Relaxed surfaces of Y4HfN5 (I4/m)

Miller indices refer to the conventional cell with roughly a = 7.6 Å, c = 4.8 Å. A slab's termination, or an adsorbate's site, needn't be the most stable one. Unless it was free, the lattice is the bulk crystal's, which may come from another functional.

A (001) slab (5 Hf, 25 N and 20 Y atoms), relaxed in r2SCAN:
50
Lattice="7.5976 0 0 0 7.5976 0 0 0 24.9219" pbc="T T F"
Y 5.308 0.815 7.678
N 3.089 1.661 7.701
Y 0.815 2.29 7.678
N 5.936 3.089 7.701
N 1.661 4.509 7.701
Y 6.783 5.308 7.678
N 4.509 5.936 7.701
Y 2.29 6.783 7.678
N 0 0 7.817
Hf 3.799 3.799 7.908
Hf 0 0 9.995
N 5.425 0.729 10.001
N 0.729 2.172 10.001
N 3.799 3.799 10.029
N 6.868 5.425 10.001
N 2.172 6.868 10.001
Y 3.033 1.5 10.084
Y 6.098 3.033 10.084
Y 1.5 4.565 10.084
Y 4.565 6.098 10.084
N 0 0 12.461
Y 5.334 0.761 12.461
N 3.08 1.634 12.461
Y 0.761 2.263 12.461
N 5.964 3.08 12.461
Hf 3.799 3.799 12.461
N 1.634 4.518 12.461
Y 6.836 5.334 12.461
N 4.518 5.964 12.461
Y 2.263 6.836 12.461
Y 3.033 1.5 14.838
Y 6.098 3.033 14.838
Y 1.5 4.565 14.838
Y 4.565 6.098 14.838
Hf 0 0 14.927
N 5.425 0.729 14.921
N 0.729 2.172 14.921
N 3.799 3.799 14.893
N 6.868 5.425 14.921
N 2.172 6.868 14.921
Hf 3.799 3.799 17.014
N 0 0 17.105
Y 5.308 0.815 17.244
N 3.089 1.661 17.221
Y 0.815 2.29 17.244
N 5.936 3.089 17.221
N 1.661 4.509 17.221
Y 6.783 5.308 17.244
N 4.509 5.936 17.221
Y 2.29 6.783 17.244

A (310) slab (5 Hf, 25 N and 20 Y atoms), relaxed in r2SCAN:
50
Lattice="4.811 0 0 2.4055 12.0128 0 0 0 25.1712" pbc="T T F"
Y 2.406 0.05 7.817
N 4.811 0.188 7.814
N 4.811 4.601 7.821
Y 2.405 4.749 7.81
N 2.405 7.213 7.764
Y 4.811 7.22 7.798
Y 2.405 9.61 7.816
N 2.404 2.401 7.886
Hf 4.812 2.4 8.013
N 4.811 9.617 7.954
N 4.811 2.4 10.072
N 4.811 7.314 10.113
N 2.406 9.617 10.123
Y 2.406 2.403 10.245
Y 4.811 4.833 10.212
Y 2.406 7.209 10.169
Hf 4.81 9.62 10.164
N 4.811 11.897 10.154
Y 2.405 11.984 10.221
N 2.405 4.8 10.26
N 4.811 9.606 12.445
Y 4.811 2.402 12.62
N 2.406 2.54 12.61
Hf 2.405 4.805 12.586
N 4.811 4.805 12.586
N 2.405 7.071 12.561
Y 4.811 7.209 12.551
Y 2.405 9.614 12.569
Y 4.811 12.009 12.602
N 4.811 0.004 12.726
N 2.406 4.81 14.911
Y 2.405 7.207 14.926
Y 2.405 2.401 15.002
Y 4.811 4.777 14.959
Y 4.811 9.639 14.95
N 2.405 9.726 15.017
Hf 2.406 12.003 15.007
N 4.81 12.006 15.048
N 4.811 2.296 15.059
N 4.811 7.21 15.099
Hf 4.81 7.211 17.158
N 2.405 12.006 17.217
N 2.407 7.209 17.285
Y 2.406 0 17.355
N 2.406 2.397 17.407
Y 4.811 2.39 17.373
Y 2.406 4.862 17.361
N 4.811 5.009 17.351
N 4.811 9.422 17.358
Y 2.405 9.56 17.355
